Relaxed point defects in HfTiO4 (P21212)

Each is one defect in a periodic cell, named by the atoms that it adds and removes. Nearby atoms may have rearranged, and its site needn't be the most stable one. Unless it was free, the lattice is the bulk crystal's, which may come from another functional.

Fe in place of one Ti atom (FeHf16O64Ti15, charge -2, atomic moments summing to 3.9 μB), loosely relaxed in r2SCAN:
96
Lattice="-9.4134 0 5.6353 -9.4134 0 -5.6353 0 -10.1664 5.6353" pbc="T T T"
O -8.312 -0.912 -3.53
Ti -9.412 -2.531 -3.243
O -8.164 -3.439 -2.113
O -10.661 -1.679 -2.104
O -5.934 -1.686 -2.086
O -8.104 -5.915 -0.829
O -10.728 -4.264 -0.822
O -6.038 -4.283 -0.808
O -12.815 -0.847 -0.799
O -8.102 -0.84 -0.814
O -3.375 -0.8 -0.808
Hf -7.053 -2.543 -0.475
Hf -11.764 -2.547 -0.449
Hf -9.42 -10.147 0.479
Hf -14.122 -5.079 0.463
Hf -9.407 -5.101 0.479
Hf -4.712 -5.075 0.48
Hf -14.117 -0.002 0.463
Hf -4.7 -0.007 0.481
O -8.33 -8.49 0.788
O -10.501 -6.753 0.783
O -5.737 -6.803 0.813
O -13.078 -3.371 0.825
O -3.666 -3.355 0.822
O -8.398 -3.325 0.8
O -1.014 -1.756 0.798
O -15.16 -1.711 0.825
O -10.461 -1.696 0.82
O -5.747 -1.727 0.822
O -10.585 -9.411 2.078
O -5.781 -9.273 2.108
O -13.045 -5.974 2.109
O -3.594 -5.96 2.105
O -8.238 -5.836 2.078
O -15.229 -4.206 2.117
O -10.514 -4.17 2.106
O -5.79 -4.177 2.111
O -1.102 -4.212 2.101
O -13.01 -0.877 2.117
O -8.31 -0.869 2.102
O -3.622 -0.905 2.111
Ti -14.114 -7.607 2.387
Fe -9.414 -7.623 2.356
Ti -4.712 -7.643 2.387
Ti -9.414 -2.552 2.391
Ti -14.12 -2.542 2.431
Ti -4.706 -2.541 2.406
Ti -11.757 -10.16 3.227
Ti -16.476 -5.09 3.237
Ti -7.069 -5.088 3.228
Ti -2.351 -5.078 3.239
Ti -7.061 -0.004 3.239
Ti -7.105 -10.104 3.251
Ti -11.721 -5.144 3.25
O -12.885 -8.503 3.526
O -3.449 -8.511 3.516
O -15.378 -6.739 3.516
O -5.941 -6.745 3.525
O -1.252 -6.741 3.512
O -12.891 -3.398 3.549
O -8.165 -3.402 3.532
O -3.452 -3.43 3.53
O -5.961 -1.651 3.53
O -10.661 -1.644 3.522
O -8.104 -8.583 3.568
O -10.72 -6.667 3.566
O -6.003 -9.362 4.831
O -15.427 -9.346 4.809
O -10.742 -9.346 4.816
O -1.311 -9.334 4.807
O -12.823 -5.887 4.829
O -8.084 -5.902 4.816
O -3.402 -5.902 4.806
O -10.725 -4.244 4.821
O -6.01 -4.234 4.838
O -8.099 -0.819 4.814
Hf -11.762 -7.609 5.146
Hf -7.064 -7.639 5.145
Hf -16.479 -7.635 5.182
Hf -2.348 -7.614 5.181
Hf -11.772 -2.54 5.16
Hf -7.061 -2.535 5.187
Hf -9.411 -10.161 6.083
Hf -9.413 -5.086 6.083
O -13.08 -8.439 6.442
O -3.677 -8.445 6.45
O -10.449 -6.807 6.45
O -5.745 -6.809 6.442
O -8.377 -8.441 6.451
O -8.364 -3.385 6.456
O -10.513 -9.275 7.736
O -5.818 -9.288 7.741
O -8.313 -5.974 7.737
Ti -9.413 -7.625 8.03
Ti -11.764 -10.159 8.873
O -8.161 -8.507 9.15

Fe in place of one Ti atom (FeHf16O64Ti15, charge +2, atomic moments summing to 3.7 μB), loosely relaxed in r2SCAN:
96
Lattice="-9.4134 0 5.6353 -9.4134 0 -5.6353 0 -10.1664 5.6353" pbc="T T T"
O -8.31 -0.874 -3.524
Ti -9.407 -2.544 -3.236
Ti -7.002 -0.082 -2.397
Ti -11.766 -0.005 -2.39
O -8.158 -3.423 -2.102
O -10.665 -1.653 -2.11
O -5.961 -1.652 -2.118
O -8.095 -5.893 -0.807
O -10.742 -4.272 -0.813
O -6.011 -4.258 -0.823
O -12.806 -0.816 -0.839
O -8.087 -0.816 -0.828
O -3.403 -0.825 -0.824
Hf -11.762 -2.539 -0.47
Hf -7.07 -2.56 -0.435
Hf -4.68 -5.09 0.443
Hf -9.394 -10.163 0.463
Hf -14.12 -5.091 0.45
Hf -9.433 -5.084 0.462
Hf -9.405 -0.011 0.467
O -5.731 -6.8 0.82
O -13.087 -3.362 0.817
O -8.37 -3.402 0.841
O -3.668 -3.365 0.817
O -15.152 -1.72 0.817
O -10.437 -1.74 0.82
O -5.744 -1.716 0.816
O -1.043 -1.679 0.84
O -8.387 -8.404 0.867
O -10.44 -6.843 0.866
O -5.813 -9.282 2.11
O -10.465 -9.213 2.132
O -13.013 -5.967 2.111
O -8.364 -6.035 2.132
O -3.605 -5.976 2.114
O -15.22 -4.19 2.099
O -10.517 -4.208 2.111
O -5.81 -4.209 2.096
O -1.103 -4.186 2.114
O -13.019 -0.893 2.1
O -8.31 -0.896 2.114
O -3.603 -0.873 2.097
Fe -9.413 -7.622 2.308
Ti -14.117 -2.542 2.335
Ti -14.118 -7.627 2.395
Ti -4.707 -7.622 2.395
Ti -9.419 -2.538 2.401
Ti -4.706 -2.54 2.384
Ti -16.473 -5.074 3.24
Ti -7.058 -5.075 3.246
Ti -2.355 -5.083 3.24
Ti -11.82 -5.004 3.238
Ti -11.765 -0.009 3.24
Ti -7.057 0 3.241
O -12.843 -8.503 3.519
O -3.46 -8.516 3.532
O -8.277 -8.399 3.47
O -10.552 -6.844 3.47
O -15.367 -6.732 3.532
O -5.983 -6.745 3.519
O -1.246 -6.742 3.542
O -12.864 -3.431 3.518
O -8.161 -3.428 3.526
O -3.457 -3.43 3.522
O -10.668 -1.659 3.532
O -5.957 -1.651 3.522
O -10.73 -9.377 4.819
O -1.319 -9.356 4.828
O -15.443 -9.335 4.818
O -6.072 -9.321 4.794
O -12.755 -5.928 4.794
O -8.097 -5.872 4.819
O -3.385 -5.914 4.817
O -10.74 -4.267 4.809
O -6.022 -4.268 4.797
O -8.086 -0.811 4.823
Hf -11.746 -7.658 5.19
Hf -16.459 -7.603 5.174
Hf -7.079 -7.59 5.191
Hf -2.367 -7.645 5.174
Hf -11.755 -2.523 5.199
Hf -7.064 -2.544 5.167
Hf -14.119 -10.157 6.085
Hf -4.733 -10.157 6.078
Hf -9.419 -5.07 6.103
O -13.075 -8.451 6.458
O -8.382 -8.447 6.453
O -3.682 -8.447 6.456
O -10.443 -6.801 6.453
O -5.751 -6.797 6.458
O -8.387 -3.342 6.456
O -5.807 -9.272 7.75
O -10.516 -9.283 7.751
O -8.311 -5.966 7.752
Ti -9.412 -7.624 8.035
O -8.167 -8.506 9.178

Fe in place of one Ti atom (FeHf32O128Ti31, atomic moments summing to 3.9 μB), relaxed in r2SCAN:
192
Lattice="9.4134 10.1664 0 9.4134 -10.1664 0 9.4134 0 -11.2706" pbc="T T T"
Hf 14.121 -5.085 -10.808
Hf 18.854 -5.069 -10.798
Hf 9.39 -0.016 -10.799
Hf 14.12 -0.002 -10.81
Hf 18.829 0.003 -10.813
Hf 23.533 -0.005 -10.807
Hf 14.12 5.089 -10.807
Hf 18.825 5.08 -10.815
O 15.154 -3.359 -10.45
O 19.857 -3.34 -10.466
O 13.087 -1.724 -10.451
O 22.495 -1.722 -10.457
O 19.862 1.723 -10.451
O 24.563 1.723 -10.453
O 13.092 3.359 -10.454
O 17.791 3.36 -10.451
O 15.159 6.805 -10.457
O 17.798 8.422 -10.466
O 17.822 -6.83 -10.39
O 17.79 -1.714 -10.449
O 10.428 1.74 -10.398
O 15.154 1.717 -10.447
O 22.5 3.365 -10.448
O 19.865 6.795 -10.449
O 17.66 -9.365 -9.202
O 15.237 -5.975 -9.164
O 19.995 -5.885 -9.2
O 13.023 -4.198 -9.161
O 17.733 -4.193 -9.164
O 22.444 -4.184 -9.169
O 10.509 -0.893 -9.166
O 15.219 -0.886 -9.16
O 19.928 -0.877 -9.161
O 24.623 -0.899 -9.169
O 13.004 0.888 -9.164
O 17.724 0.889 -9.162
O 22.432 0.89 -9.161
O 15.222 4.192 -9.16
O 19.93 4.194 -9.162
O 17.726 5.959 -9.161
Fe 18.836 -7.625 -8.94
Ti 14.132 -2.549 -8.876
Ti 18.836 -2.523 -8.869
Ti 23.535 -2.54 -8.869
Ti 14.114 2.546 -8.867
Ti 18.827 2.542 -8.87
Ti 23.542 2.539 -8.867
Ti 18.816 7.604 -8.87
Ti 11.771 -5.09 -8.034
Ti 16.505 -5.099 -8.043
Ti 7.069 -0.01 -8.048
Ti 11.761 -0.018 -8.049
Ti 16.47 0.007 -8.033
Ti 21.186 0.002 -8.027
Ti 11.761 5.097 -8.046
Ti 16.468 5.08 -8.025
O 17.642 -6.773 -7.765
O 15.381 -3.437 -7.754
O 12.858 -1.643 -7.755
O 10.578 1.711 -7.774
O 15.373 -8.512 -7.744
O 12.876 -6.736 -7.737
O 10.667 -3.435 -7.743
O 20.081 -3.403 -7.746
O 8.16 -1.679 -7.746
O 17.574 -1.647 -7.744
O 22.28 -1.648 -7.742
O 15.364 1.653 -7.737
O 20.08 1.66 -7.739
O 12.867 3.429 -7.744
O 17.574 3.423 -7.738
O 15.375 6.731 -7.743
O 15.474 -5.918 -6.466
O 12.81 -4.259 -6.457
O 17.514 -4.264 -6.461
O 10.728 -0.816 -6.464
O 15.428 -0.822 -6.458
O 8.089 0.788 -6.457
O 12.762 0.837 -6.469
O 17.503 0.819 -6.451
O 10.738 4.298 -6.456
O 20.15 4.264 -6.451
O 20.149 -0.812 -6.449
O 22.218 0.823 -6.45
O 15.436 4.26 -6.449
O 12.818 5.925 -6.443
O 17.505 5.894 -6.448
O 15.424 9.324 -6.443
Hf 16.497 -7.649 -6.109
Hf 11.761 -2.546 -6.1
Hf 16.474 -2.539 -6.105
Hf 21.185 -2.538 -6.09
Hf 16.472 2.542 -6.089
Hf 21.181 2.54 -6.09
Hf 11.743 2.569 -6.109
Hf 16.469 7.622 -6.091
Hf 9.413 -5.088 -5.171
Hf 14.139 -5.092 -5.193
Hf 4.714 0 -5.174
Hf 9.415 -0.005 -5.172
Hf 14.098 0.011 -5.194
Hf 18.826 0.001 -5.173
Hf 9.411 5.089 -5.171
Hf 14.114 5.084 -5.172
O 13.094 -6.803 -4.818
O 10.448 -3.365 -4.819
O 15.156 -3.364 -4.828
O 8.381 -1.728 -4.813
O 13.083 -1.718 -4.83
O 17.791 -1.721 -4.821
O 5.752 1.722 -4.82
O 10.444 1.722 -4.823
O 15.145 1.721 -4.818
O 19.863 1.722 -4.808
O 8.383 3.361 -4.82
O 13.073 3.361 -4.821
O 17.789 3.36 -4.807
O 10.446 6.811 -4.813
O 15.156 6.8 -4.805
O 13.086 8.45 -4.805
O 13.02 -9.275 -3.518
O 10.52 -5.976 -3.526
O 15.223 -5.969 -3.53
O 8.314 -4.201 -3.519
O 13.024 -4.202 -3.54
O 17.723 -4.194 -3.527
O 5.811 -0.888 -3.52
O 10.517 -0.889 -3.529
O 15.215 -0.88 -3.542
O 19.927 -0.883 -3.52
O 8.312 0.886 -3.527
O 13.016 0.886 -3.53
O 17.721 0.891 -3.527
O 10.516 4.197 -3.527
O 15.221 4.191 -3.517
O 13.017 5.97 -3.52
Ti 14.12 -2.542 -3.253
Ti 14.124 -7.625 -3.239
Ti 9.413 -2.544 -3.238
Ti 18.827 -2.54 -3.239
Ti 9.413 2.542 -3.241
Ti 14.118 2.54 -3.237
Ti 18.828 2.54 -3.228
Ti 14.121 7.624 -3.234
Ti 7.062 -5.087 -2.388
Ti 11.775 -5.084 -2.406
Ti 2.353 0 -2.39
Ti 7.061 0 -2.394
Ti 11.765 0.003 -2.399
Ti 16.464 -0.001 -2.407
Ti 7.061 5.079 -2.398
Ti 11.765 5.084 -2.394
O 10.658 -8.511 -2.089
O 8.17 -6.741 -2.086
O 12.868 -6.744 -2.1
O 5.96 -3.434 -2.101
O 10.67 -3.433 -2.116
O 15.369 -3.427 -2.118
O 3.455 -1.651 -2.102
O 8.165 -1.657 -2.105
O 12.87 -1.656 -2.119
O 17.57 -1.651 -2.117
O 5.957 1.655 -2.107
O 10.666 1.656 -2.111
O 15.373 1.661 -2.097
O 8.161 3.427 -2.11
O 12.87 3.428 -2.107
O 10.662 6.739 -2.105
O 10.73 -5.905 -0.823
O 8.095 -4.271 -0.805
O 12.802 -4.267 -0.824
O 6.027 -0.821 -0.816
O 10.733 -0.818 -0.822
O 15.438 -0.816 -0.824
O 3.377 0.826 -0.804
O 8.094 0.823 -0.818
O 12.801 0.818 -0.819
O 17.512 0.82 -0.824
O 6.026 4.264 -0.819
O 10.733 4.26 -0.819
O 15.453 4.255 -0.801
O 8.093 5.902 -0.822
O 12.802 5.903 -0.815
O 10.733 9.352 -0.808
Hf 11.766 -7.616 -0.452
Hf 7.065 -2.543 -0.458
Hf 11.774 -2.539 -0.473
Hf 16.466 -2.545 -0.473
Hf 7.056 2.542 -0.456
Hf 11.771 2.54 -0.457
Hf 11.764 7.625 -0.457
Hf 16.478 2.53 -0.448

Fe in place of one Ti atom (FeHf32O128Ti31, charge +4), loosely relaxed in r2SCAN:
192
Lattice="9.4134 10.1664 0 9.4134 -10.1664 0 9.4134 0 -11.2706" pbc="T T T"
Hf 14.115 -5.097 -10.831
Hf 18.806 -5.085 -10.828
Hf 9.432 0.002 -10.825
Hf 14.121 0.013 -10.83
Hf 18.821 -0.002 -10.813
Hf 23.532 -0.005 -10.821
Hf 14.12 5.088 -10.82
Hf 18.83 5.082 -10.816
O 15.164 -3.37 -10.45
O 13.076 -1.716 -10.452
O 17.811 -6.848 -10.41
O 19.879 -3.411 -10.423
O 17.811 -1.755 -10.446
O 22.501 -1.723 -10.439
O 15.14 1.735 -10.446
O 19.858 1.713 -10.444
O 24.579 1.708 -10.44
O 10.427 1.763 -10.409
O 22.51 3.348 -10.446
O 13.071 3.375 -10.439
O 17.795 3.366 -10.445
O 15.151 6.806 -10.44
O 19.842 6.832 -10.446
O 17.774 8.491 -10.425
O 15.242 -5.971 -9.157
O 13.029 -4.193 -9.173
O 22.421 -4.204 -9.151
O 15.209 -0.891 -9.174
O 19.931 -0.902 -9.156
O 24.646 -0.879 -9.153
O 12.995 0.886 -9.157
O 17.719 0.881 -9.162
O 19.932 4.2 -9.162
O 17.722 5.982 -9.158
O 17.799 -9.17 -9.135
O 19.849 -6.087 -9.131
O 17.745 -4.253 -9.139
O 10.498 -0.84 -9.145
O 22.45 0.89 -9.149
O 15.202 4.192 -9.148
Ti 14.118 -2.541 -8.969
Fe 18.827 -7.621 -8.938
Ti 18.847 -2.52 -8.868
Ti 23.536 -2.538 -8.869
Ti 14.148 2.543 -8.887
Ti 18.827 2.541 -8.868
Ti 23.505 2.537 -8.887
Ti 18.807 7.602 -8.872
Ti 11.761 -5.08 -8.032
Ti 16.374 -4.968 -8.019
Ti 11.858 -0.115 -8.022
Ti 7.048 -0.029 -8.008
Ti 16.476 -0.005 -8.032
Ti 21.183 0.002 -8.019
Ti 11.79 5.117 -7.999
Ti 16.471 5.08 -8.02
O 15.446 -8.488 -7.758
O 17.719 -6.903 -7.831
O 15.369 -3.423 -7.755
O 12.868 -1.659 -7.755
O 10.519 1.81 -7.83
O 12.794 3.407 -7.759
O 12.879 -6.733 -7.746
O 10.668 -3.419 -7.742
O 20.079 -3.44 -7.734
O 17.57 -1.668 -7.741
O 22.289 -1.66 -7.728
O 8.161 -1.642 -7.738
O 15.359 1.649 -7.746
O 20.083 1.649 -7.738
O 17.569 3.432 -7.738
O 15.365 6.743 -7.73
O 15.492 -5.937 -6.478
O 12.816 -4.26 -6.458
O 17.481 -4.276 -6.464
O 10.756 -0.808 -6.464
O 15.421 -0.825 -6.459
O 8.147 0.82 -6.479
O 17.496 0.811 -6.456
O 22.23 0.825 -6.457
O 12.745 0.853 -6.48
O 10.68 4.266 -6.478
O 15.423 4.257 -6.456
O 20.154 4.27 -6.455
O 12.77 5.855 -6.457
O 15.472 9.398 -6.457
O 20.153 -0.818 -6.447
O 17.499 5.901 -6.448
Hf 11.753 -2.573 -6.064
Hf 16.486 -2.51 -6.061
Hf 21.17 -2.536 -6.085
Hf 16.469 2.536 -6.088
Hf 21.183 2.546 -6.088
Hf 16.481 7.622 -6.089
Hf 16.458 -7.67 -6.039
Hf 11.776 2.585 -6.042
Hf 9.41 -5.1 -5.167
Hf 14.14 -5.093 -5.182
Hf 14.096 0.009 -5.185
Hf 18.826 0.015 -5.167
Hf 4.682 -0.012 -5.147
Hf 9.443 -0.025 -5.145
Hf 9.382 5.107 -5.146
Hf 14.144 5.091 -5.145
O 13.108 -6.813 -4.818
O 10.44 -3.374 -4.801
O 15.155 -3.365 -4.822
O 8.383 -1.729 -4.812
O 13.081 -1.719 -4.821
O 17.796 -1.71 -4.801
O 5.753 1.698 -4.8
O 10.444 1.719 -4.83
O 15.13 1.727 -4.819
O 19.865 1.728 -4.806
O 8.38 3.364 -4.832
O 13.071 3.381 -4.804
O 17.785 3.354 -4.805
O 10.441 6.812 -4.812
O 15.151 6.818 -4.815
O 13.086 8.432 -4.812
O 13.018 -9.272 -3.529
O 10.515 -5.975 -3.522
O 15.228 -5.974 -3.531
O 8.304 -4.201 -3.521
O 13.02 -4.202 -3.548
O 17.717 -4.184 -3.523
O 5.807 -0.893 -3.525
O 10.52 -0.9 -3.522
O 15.216 -0.882 -3.549
O 19.932 -0.883 -3.522
O 8.306 0.892 -3.545
O 13.009 0.889 -3.532
O 17.723 0.89 -3.522
O 10.518 4.191 -3.546
O 15.22 4.187 -3.529
O 13.019 5.973 -3.525
Ti 14.115 -7.606 -3.215
Ti 9.403 -2.556 -3.224
Ti 14.119 -2.542 -3.235
Ti 18.833 -2.528 -3.227
Ti 9.413 2.541 -3.231
Ti 14.122 2.518 -3.217
Ti 18.826 2.541 -3.222
Ti 14.12 7.624 -3.213
Ti 7.059 -5.097 -2.399
Ti 11.763 -5.065 -2.409
Ti 2.352 0.013 -2.399
Ti 7.056 0.012 -2.407
Ti 11.77 -0.013 -2.386
Ti 16.473 -0.02 -2.411
Ti 7.053 5.094 -2.388
Ti 11.769 5.071 -2.406
O 10.657 -8.514 -2.085
O 8.168 -6.736 -2.085
O 12.866 -6.732 -2.095
O 5.957 -3.439 -2.099
O 10.66 -3.432 -2.094
O 15.368 -3.424 -2.102
O 8.159 -1.651 -2.106
O 12.87 -1.661 -2.102
O 17.575 -1.653 -2.097
O 3.454 -1.646 -2.101
O 15.372 1.647 -2.096
O 5.953 1.655 -2.101
O 10.66 1.651 -2.109
O 8.164 3.431 -2.11
O 12.872 3.427 -2.103
O 10.665 6.734 -2.106
O 10.727 -5.901 -0.806
O 8.088 -4.267 -0.812
O 12.797 -4.266 -0.824
O 6.02 -0.819 -0.822
O 10.735 -0.826 -0.811
O 15.441 -0.818 -0.826
O 3.375 0.827 -0.813
O 8.089 0.815 -0.822
O 12.799 0.82 -0.818
O 17.513 0.817 -0.808
O 6.027 4.263 -0.817
O 10.735 4.266 -0.823
O 15.45 4.255 -0.813
O 8.091 5.908 -0.812
O 12.803 5.901 -0.823
O 10.736 9.349 -0.813
Hf 11.773 -7.608 -0.464
Hf 7.066 -2.529 -0.481
Hf 7.071 2.546 -0.465
Hf 11.754 2.536 -0.464
Hf 16.465 2.522 -0.465
Hf 11.756 7.612 -0.481
Hf 11.764 -2.547 -0.446
Hf 16.474 -2.536 -0.447

Fe in place of one Ti atom (FeHf32O128Ti31, charge -1, atomic moments summing to 4.9 μB), loosely relaxed in r2SCAN:
192
Lattice="9.4134 10.1664 0 9.4134 -10.1664 0 9.4134 0 -11.2706" pbc="T T T"
Hf 14.122 -5.08 -10.805
Hf 18.829 -5.09 -10.802
Hf 9.411 0.007 -10.802
Hf 14.118 -0.003 -10.806
Hf 18.827 0 -10.809
Hf 23.533 -0.002 -10.805
Hf 14.121 5.086 -10.805
Hf 18.826 5.083 -10.809
O 17.774 -6.785 -10.469
O 15.156 -3.364 -10.452
O 19.852 -3.349 -10.46
O 13.084 -1.719 -10.452
O 17.787 -1.714 -10.453
O 22.496 -1.723 -10.456
O 10.466 1.701 -10.469
O 15.158 1.718 -10.456
O 19.861 1.723 -10.455
O 24.561 1.723 -10.457
O 13.092 3.36 -10.457
O 17.793 3.36 -10.455
O 22.495 3.365 -10.456
O 15.157 6.806 -10.456
O 19.866 6.797 -10.453
O 17.801 8.432 -10.46
O 17.686 -9.333 -9.183
O 15.212 -5.974 -9.163
O 19.967 -5.917 -9.183
O 13.014 -4.199 -9.161
O 17.728 -4.188 -9.162
O 22.438 -4.191 -9.166
O 10.512 -0.896 -9.162
O 15.226 -0.884 -9.161
O 19.93 -0.882 -9.164
O 24.629 -0.893 -9.166
O 13.028 0.891 -9.163
O 17.725 0.89 -9.164
O 22.427 0.885 -9.166
O 15.227 4.198 -9.166
O 19.928 4.194 -9.164
O 17.724 5.965 -9.164
Fe 18.827 -7.625 -8.898
Ti 14.12 -2.542 -8.851
Ti 18.824 -2.545 -8.874
Ti 23.533 -2.542 -8.873
Ti 14.116 2.536 -8.875
Ti 18.827 2.541 -8.873
Ti 23.537 2.547 -8.875
Ti 18.83 7.627 -8.874
Ti 11.767 -5.085 -8.036
Ti 16.509 -5.127 -8.025
Ti 7.071 0.005 -8.047
Ti 11.731 0.043 -8.026
Ti 16.472 0.001 -8.036
Ti 21.181 -0.001 -8.037
Ti 11.755 5.077 -8.047
Ti 16.472 5.084 -8.037
O 15.362 -8.51 -7.745
O 12.865 -6.74 -7.745
O 17.542 -6.704 -7.718
O 10.663 -3.434 -7.744
O 15.365 -3.421 -7.737
O 20.078 -3.42 -7.744
O 8.163 -1.664 -7.744
O 12.875 -1.663 -7.737
O 22.281 -1.653 -7.745
O 17.577 -1.65 -7.744
O 10.697 1.62 -7.718
O 15.375 1.657 -7.745
O 20.076 1.655 -7.745
O 12.878 3.427 -7.745
O 17.577 3.428 -7.745
O 15.372 6.736 -7.745
O 12.796 -4.271 -6.45
O 15.444 -0.812 -6.45
O 20.147 -0.819 -6.453
O 8.091 0.821 -6.458
O 17.511 0.823 -6.454
O 22.213 0.82 -6.454
O 10.736 4.262 -6.457
O 15.44 4.263 -6.454
O 20.142 4.26 -6.454
O 17.506 5.902 -6.453
O 15.429 -5.898 -6.447
O 17.513 -4.252 -6.45
O 10.727 -0.831 -6.45
O 12.811 0.815 -6.447
O 12.807 5.913 -6.447
O 15.432 9.336 -6.447
Hf 16.477 -7.617 -6.111
Hf 11.775 -2.538 -6.106
Hf 16.465 -2.545 -6.106
Hf 21.183 -2.544 -6.098
Hf 11.763 2.534 -6.111
Hf 16.474 2.542 -6.099
Hf 21.18 2.542 -6.099
Hf 16.471 7.627 -6.098
Hf 9.414 -5.079 -5.179
Hf 14.117 -5.082 -5.173
Hf 4.711 0.002 -5.18
Hf 9.412 0.004 -5.183
Hf 14.123 -0.001 -5.173
Hf 18.825 -0.004 -5.179
Hf 9.414 5.08 -5.183
Hf 14.116 5.081 -5.18
O 13.081 -6.804 -4.816
O 10.45 -3.359 -4.82
O 15.153 -3.36 -4.813
O 8.379 -1.719 -4.817
O 13.087 -1.723 -4.813
O 17.79 -1.724 -4.82
O 5.738 1.726 -4.82
O 10.449 1.723 -4.814
O 15.159 1.721 -4.816
O 19.86 1.72 -4.819
O 8.378 3.36 -4.814
O 13.088 3.357 -4.82
O 17.793 3.363 -4.819
O 10.447 6.802 -4.817
O 15.155 6.802 -4.815
O 13.085 8.447 -4.815
O 13.017 -9.282 -3.527
O 10.516 -5.971 -3.53
O 15.22 -5.97 -3.525
O 8.312 -4.196 -3.529
O 13.017 -4.195 -3.523
O 17.725 -4.198 -3.528
O 5.809 -0.886 -3.526
O 10.515 -0.885 -3.528
O 15.223 -0.888 -3.523
O 19.928 -0.887 -3.529
O 8.312 0.885 -3.527
O 13.019 0.887 -3.525
O 17.724 0.887 -3.53
O 10.515 4.197 -3.527
O 15.223 4.198 -3.526
O 13.018 5.969 -3.525
Ti 14.12 -7.63 -3.241
Ti 9.415 -2.541 -3.241
Ti 14.12 -2.542 -3.236
Ti 18.825 -2.542 -3.241
Ti 9.413 2.541 -3.24
Ti 14.12 2.546 -3.241
Ti 18.827 2.541 -3.241
Ti 14.12 7.624 -3.241
Ti 7.061 -5.081 -2.394
Ti 11.767 -5.089 -2.396
Ti 2.352 -0.002 -2.394
Ti 7.061 -0.003 -2.397
Ti 11.766 0.002 -2.4
Ti 16.473 0.005 -2.396
Ti 7.06 5.081 -2.4
Ti 11.766 5.085 -2.397
O 10.667 -8.51 -2.115
O 8.16 -6.739 -2.115
O 12.87 -6.738 -2.114
O 5.958 -3.426 -2.109
O 10.666 -3.428 -2.113
O 15.372 -3.43 -2.109
O 3.456 -1.658 -2.109
O 8.163 -1.656 -2.11
O 12.868 -1.653 -2.109
O 17.574 -1.655 -2.113
O 5.959 1.654 -2.11
O 10.664 1.655 -2.109
O 15.37 1.655 -2.114
O 8.162 3.428 -2.109
O 12.867 3.428 -2.11
O 10.663 6.739 -2.11
O 10.733 -5.905 -0.825
O 8.096 -4.263 -0.821
O 12.801 -4.265 -0.818
O 6.029 -0.82 -0.819
O 10.732 -0.819 -0.822
O 15.439 -0.819 -0.818
O 3.391 0.819 -0.823
O 8.097 0.822 -0.821
O 12.8 0.819 -0.819
O 17.507 0.821 -0.825
O 6.026 4.264 -0.819
O 10.73 4.262 -0.82
O 15.435 4.264 -0.823
O 8.095 5.902 -0.822
O 12.798 5.903 -0.819
O 10.731 9.346 -0.821
Hf 11.764 -7.629 -0.453
Hf 7.059 -2.545 -0.454
Hf 11.764 -2.543 -0.461
Hf 16.476 -2.54 -0.461
Hf 7.059 2.541 -0.46
Hf 11.768 2.542 -0.46
Hf 16.476 2.545 -0.453
Hf 11.767 7.628 -0.454
